Relaxed structures: I4/mcm TlSe(100) on Fd-3m Ge(111)

1 cell of TlSe(100) on 4 of Ge(111), with [001] along [1-21]; the film is strained by −0.5% and −1.6% in the plane and +1.2% along its normal. The learned potential PET-MAD placed the film on the substrate, for up to three pairs of terminations. DFT then relaxed up to 6 Å on each side of the interface, with the rest of the substrate held and the rest of the film rigid, and the same atoms of each slab alone.

The strained slab of I4/mcm TlSe(100) alone (24 Se and 24 Tl atoms), relaxed in r2SCAN+rVV10:
48
Lattice="0 6.9296 0 -8.0016 0 0 0 0 38.4" pbc="T T F"
Se -2.523 1.801 7.65
Se -7.542 5.273 7.649
Tl -0.993 0.095 9.009
Tl -1.067 3.559 8.994
Tl -4.957 0.167 9.196
Tl -5.103 3.632 9.203
Se -7.571 1.849 10.522
Se -2.492 5.306 10.522
Se -3.59 1.837 11.639
Se -6.478 5.271 11.64
Tl -5.034 0.09 13.084
Tl -1.032 0.102 13.117
Tl -5.033 3.554 13.147
Tl -1.031 3.567 13.115
Se -6.462 1.797 14.589
Se -3.603 5.316 14.59
Se -2.462 1.795 15.712
Se -7.605 5.314 15.71
Tl -5.031 0.102 17.186
Tl -1.032 0.09 17.218
Tl -5.033 3.567 17.188
Tl -1.033 3.555 17.155
Se -7.604 1.851 18.661
Se -2.461 5.262 18.66
Se -3.604 1.85 19.781
Se -6.463 5.26 19.783
Tl -5.034 0.09 21.226
Tl -1.032 0.102 21.259
Tl -5.033 3.554 21.289
Tl -1.031 3.567 21.257
Se -6.462 1.797 22.731
Se -3.603 5.316 22.732
Se -2.462 1.795 23.854
Se -7.605 5.314 23.852
Tl -5.031 0.102 25.328
Tl -5.033 3.567 25.329
Tl -1.033 3.555 25.297
Tl -1.032 0.09 25.36
Se -7.595 1.842 26.791
Se -2.473 5.27 26.789
Se -3.6 1.831 27.971
Se -6.472 5.285 27.974
Tl -1.03 0.115 29.258
Tl -1.043 3.578 29.256
Tl -5.035 0.093 29.492
Tl -5.042 3.556 29.512
Se -6.53 1.817 30.832
Se -3.542 5.293 30.831
